Relaxed structures from a DFT study of these cases:
- the reaction Ga(hfac)* + Hhfac(g) → Ga(hfac)2* + H* (on O) at a top Ga atom (originally bonded to 3 O) on bare β-Ga2O3(010)
- a top Ga atom (originally bonded to 3 O) carrying 2 hfac (the surface has 2 H on its O atoms) on bare β-Ga2O3(010)
- a top Ga atom (originally bonded to 3 O) carrying 1 hfac (the surface has 1 H on its O atoms) on bare β-Ga2O3(010)

They can include metastable forms and reference structures, such as a clean host or a free molecule. Learned potentials proposed many of the starting structures, and made any amorphous part.

A slab (C10F12Ga48H4O76), relaxed in r2SCAN+rVV10 with the first 40 atoms held:
150
Lattice="11.595 0 0 -2.9132 11.8541 0 0 0 27.5" pbc="T T F"
O 1.456 0.069 6.014
O 7.253 0.069 6.014
O 1.499 3.641 6.036
O 7.296 3.641 6.036
O 4.134 3.983 6
O 9.931 3.983 6
O -1.263 7.878 6
O 4.535 7.878 6
O 1.372 8.219 6.035
O 7.17 8.219 6.035
O 1.416 11.791 6.014
O 7.213 11.791 6.014
Ga 1.415 1.8 6.404
Ga 7.213 1.8 6.404
Ga -0.049 4.481 6.366
Ga 5.748 4.481 6.366
Ga 2.92 7.38 6.366
Ga 8.718 7.38 6.366
Ga 1.456 10.06 6.404
Ga 7.253 10.06 6.404
Ga 4.34 0.983 7.488
Ga 10.137 0.983 7.488
Ga 3.006 4.064 7.471
Ga 8.803 4.064 7.471
Ga -0.135 7.796 7.471
Ga 5.663 7.796 7.471
Ga -1.469 10.877 7.488
Ga 4.329 10.877 7.488
O 0.099 5.854 7.574
O 5.896 5.854 7.574
O 2.772 6.006 7.574
O 8.57 6.006 7.574
O 0.068 2.008 7.723
O 5.866 2.008 7.723
O 2.818 2.07 7.684
O 8.616 2.07 7.684
O 0.053 9.79 7.684
O 5.85 9.79 7.684
O 2.803 9.852 7.722
O 8.6 9.852 7.722
O 4.175 4.07 9.044
O 9.983 4.079 9.047
O -1.322 7.804 9.048
O 4.472 7.786 9.044
O 4.294 0.02 9.118
O 10.098 0.022 9.107
O 1.544 3.873 9.111
O 7.357 3.868 9.105
O 1.308 8.009 9.138
O 7.092 7.987 9.108
O -1.417 11.839 9.102
Ga 7.142 1.866 9.249
Ga 0.003 4.923 9.194
Ga 5.801 4.894 9.169
Ga 2.85 6.952 9.18
Ga 8.651 6.959 9.176
Ga 1.571 9.98 9.241
Ga 7.323 9.975 9.235
O 4.376 11.806 9.156
Ga 1.33 1.892 9.251
Ga 2.963 4.015 10.515
Ga 8.782 4.027 10.517
Ga -0.146 7.842 10.528
Ga 5.662 7.817 10.51
Ga 10.119 1.031 10.643
O 2.766 2.059 10.65
O 8.573 2.062 10.645
Ga -1.474 10.856 10.629
Ga 4.317 1.035 10.654
O 0.153 1.858 10.743
O 5.951 1.856 10.733
O 2.77 5.921 10.663
O 5.843 5.907 10.68
O 8.625 5.948 10.679
O 0.04 5.952 10.698
O 0.1 9.806 10.703
O 5.889 9.788 10.676
O 8.529 9.952 10.717
O 2.743 9.991 10.762
Ga 4.361 10.874 10.764
O 4.196 4.011 12.008
O 10.034 4.037 12.023
O 4.385 7.781 12.024
O 1.489 3.886 12.099
O 7.326 3.887 12.062
O -1.386 7.909 12.073
O 7.132 7.944 12.085
O 10.028 0.024 12.207
Ga 5.769 4.86 12.217
O 1.383 7.999 12.163
Ga 1.526 9.996 12.24
O 4.233 0.052 12.256
Ga -0.008 4.963 12.297
Ga 2.839 6.822 12.282
Ga 8.679 6.906 12.27
Ga 7.32 9.965 12.277
O -1.399 11.773 12.267
Ga 1.233 1.889 12.383
Ga 7.05 1.895 12.36
O 4.374 11.814 12.406
Ga 8.753 4.062 13.345
Ga 5.682 7.806 13.303
Ga 2.906 4.075 13.374
Ga -0.051 7.727 13.388
Ga -1.498 10.411 13.478
Ga 4.308 1.276 13.649
O 5.759 2.29 13.622
O 5.788 9.601 13.577
Ga 10.096 1.182 13.657
O 0.012 2.068 13.739
O 2.757 2.266 13.703
O 8.598 2.256 13.656
O 8.506 9.727 13.72
O 2.941 5.818 13.789
O 8.456 5.815 13.762
O -0.066 5.997 13.792
O 5.961 6.012 13.758
O 0.07 9.556 13.796
O 2.759 9.966 13.754
H 6.989 5.925 13.943
Ga 4.439 10.801 13.999
H 2.245 9.898 14.568
O 6.774 11.66 15.006
O 7.139 0.559 15.187
O 4.132 0.256 15.281
F -2.044 11.727 15.305
O 4.408 9.95 15.825
C 7.336 10.828 15.767
F 7.674 3.553 16.013
C 6.817 1.33 16.097
C 8.776 11.093 16.238
C 4.422 0.801 16.404
F 9.13 1.984 16.388
F 4.721 7.218 16.422
C 5.374 9.452 16.461
C 6.723 9.78 16.461
C 7.872 2.358 16.608
F -2.177 9.977 16.576
C 5.596 1.394 16.796
F 2.291 1.63 16.952
H 7.359 9.186 17.098
F 0.038 0.048 17.296
C 4.944 8.23 17.289
C 3.26 0.824 17.401
F -0.152 11.441 17.536
H 5.587 1.938 17.727
F 7.747 2.556 17.93
F 3.812 8.463 17.952
F 5.866 7.817 18.166
F 3.618 1.252 18.618

A slab (C10F12Ga48H4O76), relaxed in r2SCAN+rVV10 with the first 40 atoms held:
150
Lattice="11.595 0 0 -2.9132 11.8541 0 0 0 27.5" pbc="T T F"
O 1.456 0.069 6.014
O 7.253 0.069 6.014
O 1.499 3.641 6.036
O 7.296 3.641 6.036
O 4.134 3.983 6
O 9.931 3.983 6
O -1.263 7.878 6
O 4.535 7.878 6
O 1.372 8.219 6.035
O 7.17 8.219 6.035
O 1.416 11.791 6.014
O 7.213 11.791 6.014
Ga 1.415 1.8 6.404
Ga 7.213 1.8 6.404
Ga -0.049 4.481 6.366
Ga 5.748 4.481 6.366
Ga 2.92 7.38 6.366
Ga 8.718 7.38 6.366
Ga 1.456 10.06 6.404
Ga 7.253 10.06 6.404
Ga 4.34 0.983 7.488
Ga 10.137 0.983 7.488
Ga 3.006 4.064 7.471
Ga 8.803 4.064 7.471
Ga -0.135 7.796 7.471
Ga 5.663 7.796 7.471
Ga -1.469 10.877 7.488
Ga 4.329 10.877 7.488
O 0.099 5.854 7.574
O 5.896 5.854 7.574
O 2.772 6.006 7.574
O 8.57 6.006 7.574
O 0.068 2.008 7.723
O 5.866 2.008 7.723
O 2.818 2.07 7.684
O 8.616 2.07 7.684
O 0.053 9.79 7.684
O 5.85 9.79 7.684
O 2.803 9.852 7.722
O 8.6 9.852 7.722
O 4.181 4.074 9.038
O 9.985 4.075 9.045
O -1.326 7.805 9.045
O 4.468 7.785 9.04
O 4.292 0.02 9.117
O 10.101 0.024 9.108
O 1.548 3.873 9.11
O 7.358 3.87 9.107
O 1.306 8.007 9.14
O 7.088 7.987 9.11
O -1.419 11.836 9.103
Ga 1.332 1.889 9.249
Ga 0.002 4.92 9.192
Ga 5.807 4.899 9.173
Ga 2.848 6.95 9.18
Ga 8.647 6.958 9.179
Ga 1.57 9.98 9.24
Ga 7.324 9.976 9.235
O 4.378 11.807 9.155
Ga 7.142 1.868 9.251
Ga 2.973 4.008 10.504
Ga 8.789 4.03 10.523
Ga -0.157 7.837 10.526
Ga 5.654 7.824 10.508
Ga 10.117 1.038 10.643
O 2.767 2.056 10.646
O 8.571 2.066 10.645
Ga -1.473 10.848 10.627
Ga 4.321 1.034 10.655
O 0.155 1.859 10.74
O 5.953 1.856 10.736
O 0.044 5.948 10.694
O 2.776 5.918 10.67
O 5.834 5.913 10.687
O 8.625 5.948 10.678
O 0.1 9.8 10.702
O 5.895 9.793 10.677
O 8.529 9.944 10.718
O 2.743 9.999 10.758
Ga 4.363 10.878 10.766
O 4.208 3.991 11.993
O 10.038 4.013 12.022
O 4.369 7.842 12.008
O 1.491 3.886 12.102
O 7.326 3.898 12.068
O -1.38 7.893 12.075
O 7.126 7.919 12.098
O 10.031 0.034 12.207
Ga 5.783 4.863 12.222
O 1.395 8.002 12.166
Ga 1.532 9.994 12.239
O 4.233 0.046 12.255
Ga -0.021 4.957 12.293
Ga 2.849 6.847 12.265
Ga 8.677 6.88 12.296
Ga 7.323 9.973 12.276
O -1.398 11.766 12.263
Ga 1.223 1.871 12.38
Ga 7.055 1.906 12.367
O 4.374 11.82 12.407
Ga 2.906 4.031 13.341
Ga 5.695 7.825 13.292
Ga 8.745 4.093 13.367
Ga -0.05 7.722 13.385
Ga -1.495 10.406 13.479
O 5.754 2.291 13.625
O 5.798 9.616 13.574
Ga 10.087 1.198 13.656
Ga 4.316 1.258 13.654
O 0.016 2.063 13.741
O 2.755 2.24 13.702
O 8.594 2.274 13.656
O 8.507 9.727 13.715
O 3.073 5.792 13.783
O 8.557 5.829 13.771
O 0.084 5.995 13.781
O 5.583 6.018 13.769
O 0.073 9.552 13.795
O 2.763 9.968 13.756
H 4.566 5.905 13.959
Ga 4.443 10.807 13.998
H 2.241 9.923 14.568
O 6.779 11.666 15.003
O 7.145 0.562 15.186
O 4.144 0.243 15.286
F -2.036 11.723 15.299
O 4.41 9.953 15.82
C 7.339 10.832 15.763
F 7.675 3.549 16.039
C 6.825 1.327 16.102
C 8.78 11.093 16.233
C 4.431 0.792 16.409
F 9.138 1.981 16.389
F 4.667 7.235 16.448
C 5.376 9.458 16.46
C 6.725 9.784 16.457
C 7.88 2.351 16.619
F -2.177 9.977 16.574
C 5.603 1.386 16.802
F 2.3 1.623 16.95
H 7.361 9.188 17.092
F 0.045 0.052 17.289
C 4.939 8.249 17.303
C 3.267 0.815 17.402
F -0.148 11.433 17.536
H 5.595 1.925 17.736
F 7.76 2.531 17.945
F 3.828 8.514 17.99
F 5.869 7.818 18.159
F 3.622 1.243 18.62

A slab (C10F12Ga48H4O76), relaxed in r2SCAN+rVV10 with the first 40 atoms held:
150
Lattice="11.595 0 0 -2.9132 11.8541 0 0 0 27.5" pbc="T T F"
O 1.456 0.069 6.014
O 7.253 0.069 6.014
O 1.499 3.641 6.036
O 7.296 3.641 6.036
O 4.134 3.983 6
O 9.931 3.983 6
O -1.263 7.878 6
O 4.535 7.878 6
O 1.372 8.219 6.035
O 7.17 8.219 6.035
O 1.416 11.791 6.014
O 7.213 11.791 6.014
Ga 1.415 1.8 6.404
Ga 7.213 1.8 6.404
Ga -0.049 4.481 6.366
Ga 5.748 4.481 6.366
Ga 2.92 7.38 6.366
Ga 8.718 7.38 6.366
Ga 1.456 10.06 6.404
Ga 7.253 10.06 6.404
Ga 4.34 0.983 7.488
Ga 10.137 0.983 7.488
Ga 3.006 4.064 7.471
Ga 8.803 4.064 7.471
Ga -0.135 7.796 7.471
Ga 5.663 7.796 7.471
Ga -1.469 10.877 7.488
Ga 4.329 10.877 7.488
O 0.099 5.854 7.574
O 5.896 5.854 7.574
O 2.772 6.006 7.574
O 8.57 6.006 7.574
O 0.068 2.008 7.723
O 5.866 2.008 7.723
O 2.818 2.07 7.684
O 8.616 2.07 7.684
O 0.053 9.79 7.684
O 5.85 9.79 7.684
O 2.803 9.852 7.722
O 8.6 9.852 7.722
O 4.185 4.056 9.036
O 9.987 4.067 9.048
O -1.323 7.804 9.05
O 4.474 7.796 9.038
O 4.284 0.023 9.118
O 10.108 0.024 9.104
O 1.551 3.868 9.121
O 7.36 3.863 9.109
O 1.309 8.013 9.139
O 7.094 7.986 9.107
O -1.415 11.85 9.092
Ga 1.327 1.899 9.222
Ga 0.002 4.922 9.193
Ga 5.809 4.899 9.183
Ga 2.856 6.96 9.179
Ga 8.649 6.951 9.188
Ga 1.571 9.98 9.239
Ga 7.317 9.97 9.232
O 4.376 11.808 9.154
Ga 7.141 1.867 9.251
Ga 2.997 4.034 10.509
Ga 8.785 4.018 10.53
Ga -0.15 7.847 10.534
Ga 5.658 7.814 10.52
Ga 10.114 1.036 10.633
O 8.57 2.053 10.644
Ga -1.479 10.848 10.602
Ga 4.331 1.005 10.67
O 0.161 1.844 10.737
O 5.952 1.835 10.743
O 2.764 2.039 10.675
O 2.768 5.924 10.659
O 5.838 5.908 10.684
O 8.649 5.936 10.69
O 0.029 5.952 10.694
O 0.097 9.816 10.693
O 5.897 9.812 10.668
O 8.524 9.962 10.716
O 2.732 10.033 10.765
Ga 4.366 10.887 10.772
O 10.064 3.936 12.023
O 4.215 3.998 11.998
O 4.37 7.862 11.99
O 1.473 3.857 12.091
O 7.317 3.883 12.074
O -1.392 7.944 12.083
O 7.138 7.947 12.059
O 1.379 8.003 12.135
O 10.065 0.04 12.211
Ga 1.38 1.873 12.224
Ga 1.525 9.984 12.244
O 4.219 0.048 12.285
Ga 5.779 4.936 12.305
Ga -0.026 4.955 12.278
Ga 2.87 6.851 12.274
Ga 8.665 6.895 12.301
Ga 7.292 9.934 12.266
O -1.398 11.762 12.252
Ga 7.016 1.918 12.382
O 4.397 11.823 12.427
Ga 2.921 4.104 13.339
Ga 8.741 4.109 13.341
Ga 5.688 7.73 13.312
Ga -0.04 7.693 13.376
Ga -1.491 10.333 13.405
O 5.794 9.568 13.55
Ga 9.971 1.111 13.676
Ga 4.293 1.274 13.678
O 0.022 1.976 13.722
O 2.714 2.27 13.699
O 5.741 2.277 13.659
O 8.595 2.285 13.707
O 8.482 9.777 13.73
O 2.836 5.831 13.768
O 8.682 5.837 13.769
O -0.008 5.969 13.779
O 5.775 6.012 13.765
O 0.079 9.534 13.798
O 2.753 9.944 13.757
Ga 4.444 10.739 13.985
H 0.535 1.966 14.538
H 2.251 9.847 14.574
O 6.761 11.657 15.053
O 6.995 0.44 15.212
O 4.033 0.334 15.337
F -2.051 11.737 15.306
C 7.362 10.748 15.716
O 4.445 9.855 15.818
C 8.776 11.055 16.219
C 6.805 1.026 16.287
F 8.99 2.058 16.406
C 5.425 9.347 16.419
C 6.78 9.656 16.353
C 4.347 0.86 16.459
F 4.467 7.215 16.604
F -2.13 9.976 16.562
C 5.574 1.277 16.919
F 2.197 1.754 16.853
H 7.44 9.038 16.94
C 8.045 1.449 17.127
F 11.576 0.01 17.277
C 4.994 8.196 17.348
C 3.158 1.002 17.417
F 8.587 0.343 17.672
F -0.265 11.642 17.672
H 5.598 1.754 17.884
F 7.726 2.274 18.13
F 6.002 7.681 18.062
F 4.056 8.622 18.205
F 3.475 1.566 18.585

A slab (C10F12Ga48H4O76), relaxed in r2SCAN+rVV10 with the first 40 atoms held:
150
Lattice="11.595 0 0 -2.9132 11.8541 0 0 0 27.5" pbc="T T F"
O 1.456 0.069 6.014
O 7.253 0.069 6.014
O 1.499 3.641 6.036
O 7.296 3.641 6.036
O 4.134 3.983 6
O 9.931 3.983 6
O -1.263 7.878 6
O 4.535 7.878 6
O 1.372 8.219 6.035
O 7.17 8.219 6.035
O 1.416 11.791 6.014
O 7.213 11.791 6.014
Ga 1.415 1.8 6.404
Ga 7.213 1.8 6.404
Ga -0.049 4.481 6.366
Ga 5.748 4.481 6.366
Ga 2.92 7.38 6.366
Ga 8.718 7.38 6.366
Ga 1.456 10.06 6.404
Ga 7.253 10.06 6.404
Ga 4.34 0.983 7.488
Ga 10.137 0.983 7.488
Ga 3.006 4.064 7.471
Ga 8.803 4.064 7.471
Ga -0.135 7.796 7.471
Ga 5.663 7.796 7.471
Ga -1.469 10.877 7.488
Ga 4.329 10.877 7.488
O 0.099 5.854 7.574
O 5.896 5.854 7.574
O 2.772 6.006 7.574
O 8.57 6.006 7.574
O 0.068 2.008 7.723
O 5.866 2.008 7.723
O 2.818 2.07 7.684
O 8.616 2.07 7.684
O 0.053 9.79 7.684
O 5.85 9.79 7.684
O 2.803 9.852 7.722
O 8.6 9.852 7.722
O 4.187 4.085 9.046
O 10.001 4.075 9.03
O -1.361 7.794 9.023
O 4.283 0.021 9.123
O 10.097 0.014 9.112
O 1.569 3.879 9.117
O 7.354 3.868 9.127
O 4.476 7.811 9.06
O 1.287 7.988 9.117
O 7.101 7.996 9.127
O -1.416 11.845 9.095
O 4.354 11.811 9.129
Ga 1.334 1.899 9.244
Ga 0.02 4.91 9.185
Ga 5.811 4.915 9.196
Ga 8.624 6.922 9.191
Ga 2.858 6.957 9.184
Ga 1.542 9.972 9.19
Ga 7.327 9.972 9.239
Ga 7.128 1.874 9.282
Ga 3.006 4.044 10.534
Ga 8.829 3.978 10.516
Ga -0.197 7.804 10.481
Ga 5.668 7.848 10.549
Ga 10.109 1.023 10.648
O 8.597 2.069 10.595
O 0.063 9.779 10.624
Ga -1.47 10.886 10.641
Ga 4.305 1.028 10.67
O 0.14 1.853 10.732
O 2.77 2.074 10.66
O 0.05 5.939 10.687
O 8.639 5.886 10.683
O 2.841 5.965 10.697
O 5.868 5.952 10.691
O 5.909 9.808 10.693
O 2.705 9.967 10.722
O 8.532 10.011 10.74
Ga 4.327 10.81 10.68
O 5.925 1.852 10.778
O 10.058 3.935 12.047
O 4.254 4.014 12.017
O -1.353 7.888 12.04
O 1.484 3.912 12.081
O 4.492 7.955 12.115
O 7.273 7.989 12.098
Ga 1.352 9.961 12.078
O 7.232 3.808 12.169
O 1.485 8.035 12.172
O 4.411 11.837 12.246
O -1.31 11.85 12.195
O 9.929 0.028 12.276
Ga 1.274 1.942 12.32
Ga -0.03 4.978 12.306
Ga 5.788 4.987 12.302
Ga 8.732 6.833 12.289
Ga 2.982 6.907 12.305
Ga 7.438 9.96 12.301
O 1.372 11.835 12.26
Ga 6.871 1.885 12.496
H 5.356 11.739 12.5
Ga 2.94 4.163 13.348
Ga 0 7.747 13.34
Ga 8.705 4.052 13.356
Ga 5.859 7.754 13.405
Ga 10.11 1.266 13.686
O 8.556 2.232 13.727
O 2.764 2.379 13.685
O 0.171 9.589 13.652
Ga -1.183 10.861 13.746
Ga 4.107 1.129 13.75
O 0.164 1.834 13.788
O 8.712 5.79 13.758
O 2.889 5.883 13.786
O 0.011 6.03 13.782
O 5.829 6.019 13.778
O 8.714 10.18 13.849
O 5.714 1.842 13.914
O 6.219 9.513 13.878
O 2.787 0.114 14.872
H 2.244 0.876 15.139
Ga 7.46 9.865 15.225
O 9.772 0.154 15.38
O 7.855 7.958 15.602
F 10.265 2.747 15.896
F 7.33 5.46 16.246
C 9.331 0.634 16.488
F 9.484 5.419 16.543
F 8.216 2.724 16.626
C 8.423 7.532 16.636
O 6.08 9.586 16.645
O 8.73 10.439 16.606
C 9.417 2.155 16.74
C 8.335 6.014 16.895
C -2.36 9.669 17.483
C 5.668 10.394 17.506
C 5.849 11.778 17.525
C 9.129 8.294 17.578
F 9.862 2.38 17.984
F -0.622 11.182 17.977
F 8.16 5.79 18.216
F 3.838 9.073 18.182
H 8.42 0.477 18.386
H 9.587 7.791 18.415
C -1.578 10.445 18.55
C 4.903 9.721 18.658
F -2.413 11.276 19.195
F 5.703 8.833 19.263
F -1.007 9.647 19.456
F 4.486 10.599 19.578

A slab (C10F12Ga48H4O76), relaxed in r2SCAN+rVV10 with the first 40 atoms held:
150
Lattice="11.595 0 0 -2.9132 11.8541 0 0 0 27.5" pbc="T T F"
O 1.456 0.069 6.014
O 7.253 0.069 6.014
O 1.499 3.641 6.036
O 7.296 3.641 6.036
O 4.134 3.983 6
O 9.931 3.983 6
O -1.263 7.878 6
O 4.535 7.878 6
O 1.372 8.219 6.035
O 7.17 8.219 6.035
O 1.416 11.791 6.014
O 7.213 11.791 6.014
Ga 1.415 1.8 6.404
Ga 7.213 1.8 6.404
Ga -0.049 4.481 6.366
Ga 5.748 4.481 6.366
Ga 2.92 7.38 6.366
Ga 8.718 7.38 6.366
Ga 1.456 10.06 6.404
Ga 7.253 10.06 6.404
Ga 4.34 0.983 7.488
Ga 10.137 0.983 7.488
Ga 3.006 4.064 7.471
Ga 8.803 4.064 7.471
Ga -0.135 7.796 7.471
Ga 5.663 7.796 7.471
Ga -1.469 10.877 7.488
Ga 4.329 10.877 7.488
O 0.099 5.854 7.574
O 5.896 5.854 7.574
O 2.772 6.006 7.574
O 8.57 6.006 7.574
O 0.068 2.008 7.723
O 5.866 2.008 7.723
O 2.818 2.07 7.684
O 8.616 2.07 7.684
O 0.053 9.79 7.684
O 5.85 9.79 7.684
O 2.803 9.852 7.722
O 8.6 9.852 7.722
O 4.187 4.087 9.042
O 10 4.067 9.026
O -1.343 7.795 9.037
O 4.285 0.019 9.119
O 10.095 0.011 9.118
O 1.562 3.881 9.115
O 7.354 3.864 9.121
O 4.483 7.813 9.069
O 1.294 7.99 9.117
O 7.106 8 9.13
O -1.422 11.847 9.095
O 4.356 11.806 9.128
Ga 0.013 4.913 9.185
Ga 5.813 4.914 9.192
Ga 8.637 6.934 9.184
Ga 2.863 6.96 9.184
Ga 1.536 9.971 9.186
Ga 7.331 9.971 9.244
Ga 1.326 1.9 9.25
Ga 7.131 1.87 9.275
Ga 2.997 4.042 10.524
Ga 8.824 3.969 10.509
Ga -0.173 7.806 10.509
O 2.763 2.081 10.643
O 8.596 2.054 10.598
Ga 5.676 7.846 10.563
O 0.064 9.793 10.622
Ga -1.47 10.897 10.646
Ga 4.298 1.039 10.656
Ga 10.105 1.004 10.669
O 0.126 1.85 10.743
O 0.044 5.937 10.686
O 5.857 5.947 10.69
O 8.636 5.881 10.663
O 2.846 5.965 10.696
O 5.911 9.803 10.713
O 2.713 9.951 10.718
O 8.532 10.021 10.75
Ga 4.329 10.803 10.675
O 5.926 1.85 10.763
O 4.233 3.994 12.008
O 10.043 3.957 12.04
O 7.236 3.802 12.128
O 1.468 3.915 12.081
O -1.361 7.899 12.051
O 1.438 8.008 12.145
O 4.486 7.959 12.147
O 7.263 7.968 12.084
Ga 1.372 9.961 12.064
O 1.596 0.032 12.194
O 4.414 11.823 12.246
O 1.372 11.851 12.242
O 9.928 0.002 12.314
Ga 1.233 1.963 12.345
Ga 5.776 4.948 12.277
Ga -0.039 4.99 12.307
Ga 8.741 6.817 12.258
Ga 2.955 6.915 12.304
Ga 7.459 9.949 12.325
Ga 6.884 1.877 12.469
H 5.367 11.741 12.485
Ga 8.689 4.043 13.338
Ga 2.927 4.171 13.343
Ga 5.847 7.691 13.42
Ga -0.043 7.786 13.399
O 0.261 9.631 13.622
Ga 4.115 1.158 13.72
Ga 10.085 1.238 13.742
O 8.544 2.224 13.683
O 2.746 2.388 13.691
O 8.64 5.786 13.744
Ga -1.09 10.877 13.716
O 0.114 1.894 13.814
O 2.854 5.889 13.785
O -0.054 6.04 13.775
O 5.79 5.952 13.766
O 8.84 10.129 13.78
O 5.713 1.884 13.877
O 6.432 9.341 14.043
O 2.81 0.145 14.875
H 2.26 0.919 15.094
Ga 7.998 9.112 15.063
O -1.788 8.141 15.27
O 9.915 0.191 15.419
O 7.164 7.492 15.766
F 0.726 7.714 15.838
F 6.888 4.346 15.982
C -1.591 7.212 16.121
F 9.431 2.799 16.241
F 7.54 1.701 16.288
C 7.704 6.525 16.369
C 9.515 0.457 16.58
C -0.146 7.055 16.621
F 0.234 5.789 16.732
C 9.051 6.387 16.686
C 8.755 1.782 16.81
C 6.747 5.401 16.797
F 5.484 5.792 16.788
O 8.241 9.845 16.779
H 9.365 5.578 17.33
C 7.568 10.363 17.721
C 6.78 11.495 17.705
F -0.07 7.619 17.843
F 7.055 4.985 18.043
F 8.634 2.076 18.113
H 6.342 11.813 18.636
F 7.203 8.378 18.916
C 7.749 9.6 19.044
F 9.047 9.445 19.317
F 7.168 10.205 20.083

A slab (C10F12Ga48H4O76), relaxed in r2SCAN+rVV10 with the first 40 atoms held:
150
Lattice="11.595 0 0 -2.9132 11.8541 0 0 0 27.5" pbc="T T F"
O 1.456 0.069 6.014
O 7.253 0.069 6.014
O 1.499 3.641 6.036
O 7.296 3.641 6.036
O 4.134 3.983 6
O 9.931 3.983 6
O -1.263 7.878 6
O 4.535 7.878 6
O 1.372 8.219 6.035
O 7.17 8.219 6.035
O 1.416 11.791 6.014
O 7.213 11.791 6.014
Ga 1.415 1.8 6.404
Ga 7.213 1.8 6.404
Ga -0.049 4.481 6.366
Ga 5.748 4.481 6.366
Ga 2.92 7.38 6.366
Ga 8.718 7.38 6.366
Ga 1.456 10.06 6.404
Ga 7.253 10.06 6.404
Ga 4.34 0.983 7.488
Ga 10.137 0.983 7.488
Ga 3.006 4.064 7.471
Ga 8.803 4.064 7.471
Ga -0.135 7.796 7.471
Ga 5.663 7.796 7.471
Ga -1.469 10.877 7.488
Ga 4.329 10.877 7.488
O 0.099 5.854 7.574
O 5.896 5.854 7.574
O 2.772 6.006 7.574
O 8.57 6.006 7.574
O 0.068 2.008 7.723
O 5.866 2.008 7.723
O 2.818 2.07 7.684
O 8.616 2.07 7.684
O 0.053 9.79 7.684
O 5.85 9.79 7.684
O 2.803 9.852 7.722
O 8.6 9.852 7.722
O 4.184 4.083 9.042
O 9.983 4.103 9.033
O -1.356 7.78 9.03
O 4.291 0.021 9.13
O 10.102 0.003 9.095
O 1.571 3.885 9.09
O 7.332 3.872 9.135
O 4.476 7.814 9.067
O 1.284 7.985 9.111
O -1.425 11.827 9.113
O 4.365 11.805 9.142
Ga 1.356 1.886 9.241
Ga 0.021 4.907 9.179
Ga 5.796 4.921 9.179
Ga 8.628 6.923 9.196
Ga 2.853 6.962 9.182
O 7.098 7.995 9.154
Ga 1.541 9.974 9.2
Ga 7.338 9.965 9.226
Ga 7.121 1.868 9.296
Ga 2.973 4.03 10.515
Ga 8.8 3.995 10.501
Ga -0.189 7.792 10.493
Ga 10.13 1.065 10.587
O 2.776 2.068 10.625
O 8.61 2.089 10.565
Ga 5.645 7.861 10.571
O 0.058 9.762 10.63
Ga 4.291 1.001 10.712
O 0.151 1.902 10.71
O 0.037 5.922 10.686
O 8.581 5.909 10.712
O 2.862 5.96 10.689
O 5.859 5.969 10.676
O 5.909 9.806 10.706
O 2.715 9.935 10.73
O 8.551 9.964 10.721
Ga 4.324 10.819 10.698
Ga -1.463 10.887 10.684
O 5.944 1.787 10.81
O 1.488 3.93 12.041
O 4.234 3.985 11.984
O 9.997 3.988 12.053
O -1.371 7.838 12.051
O 1.465 7.973 12.137
Ga 1.347 9.947 12.095
O 10.019 0.074 12.184
O 7.182 3.781 12.166
Ga 5.744 4.936 12.198
O 4.499 7.913 12.154
Ga 7.421 10.034 12.225
O -1.377 11.842 12.247
Ga 1.257 1.922 12.347
Ga -0.034 4.951 12.3
Ga 2.961 6.877 12.31
Ga 8.685 6.875 12.306
O 7.233 8.055 12.27
O 1.338 11.813 12.271
O 4.336 11.783 12.306
Ga 6.776 1.837 12.565
H 4.917 11.349 12.954
Ga 8.659 4.011 13.332
Ga 2.923 4.091 13.333
Ga -0.007 7.717 13.349
Ga 10.052 1.316 13.541
O 2.717 2.327 13.608
Ga 5.742 7.971 13.551
O 0.189 9.526 13.616
O 0.015 2.071 13.713
O 8.469 2.201 13.707
O 5.956 6.023 13.694
O 3.006 5.815 13.781
O 8.473 5.761 13.777
O -0.04 5.993 13.786
O 6.135 9.886 13.761
Ga 4.011 1.016 13.917
O 5.602 1.847 13.943
H 6.947 5.899 13.901
O 8.823 10.164 13.909
Ga -1.054 10.928 13.871
O 2.921 0.008 14.97
O 4.353 8.024 14.993
Ga 7.442 10.002 15.047
O 7.076 7.973 15.234
O 9.946 0.241 15.429
F 10.05 3.079 15.826
C 4.406 7.295 16.002
F 2.033 7.489 16.039
C 6.827 7.196 16.231
F 8.171 2.245 16.543
C 10.022 0.805 16.574
C 5.574 6.803 16.632
F 9.177 7.196 16.562
C 9.491 2.254 16.714
C 3.061 6.953 16.676
F 8.129 5.311 16.797
F 2.898 5.629 16.76
O 7.841 9.847 16.891
C 8.048 6.641 16.98
H 5.473 6.134 17.475
C 10.483 0.205 17.738
C 7.916 10.722 17.806
F 9.751 2.742 17.932
F 3.072 7.438 17.938
F 7.932 6.853 18.303
H 10.552 0.797 18.634
F -2.137 9.362 18.958
C 8.394 10.135 19.145
F 7.409 9.394 19.671
F 8.709 11.093 20.021
